Relaxed crystal structures

Na2PoI6 (P-31m), relaxed in r2SCAN+rVV10:
{"group": "P-31m", "cell": {"a": 7.627, "c": 7.025}, "sites": [["Na", "2d", "1/3", "2/3", 0.5], ["Po", "1a", 0, 0, 0], ["I", "6k", 0.3303, 0, 0.2356]]}

Rb2TeI6 (I4/m), relaxed in r2SCAN+rVV10:
{"group": "I4/m", "cell": {"a": 7.938, "c": 12.169}, "sites": [["Rb", "4d", 0, 0.5, 0.25], ["Te", "2a", 0, 0, 0], ["I", "4e", 0, 0, 0.243], ["I", "8h", 0.31, 0.2045, 0]]}

Rb2PoI6 (I4/m), relaxed in r2SCAN+rVV10:
{"group": "I4/m", "cell": {"a": 8.006, "c": 12.275}, "sites": [["Rb", "4d", 0, 0.5, 0.25], ["Po", "2a", 0, 0, 0], ["I", "4e", 0, 0, 0.2453], ["I", "8h", 0.3154, 0.2027, 0]]}

Li2TeI6 (P-31m), relaxed in r2SCAN+rVV10:
{"group": "P-31m", "cell": {"a": 7.264, "c": 6.885}, "sites": [["Li", "2c", "1/3", "2/3", 0], ["Te", "1a", 0, 0, 0], ["I", "6k", 0.333, 0, 0.2478]]}

Na2TeI6 (C2/m), relaxed in r2SCAN+rVV10:
{"group": "C2/m", "cell": {"a": 7.64, "b": 13.217, "c": 7.333, "beta": 110.06}, "sites": [["Na", "4g", 0, 0.3326, 0], ["Te", "2a", 0, 0, 0], ["I", "4i", 0.7675, 0, 0.25], ["I", "8j", 0.2394, 0.1567, 0.2583]]}
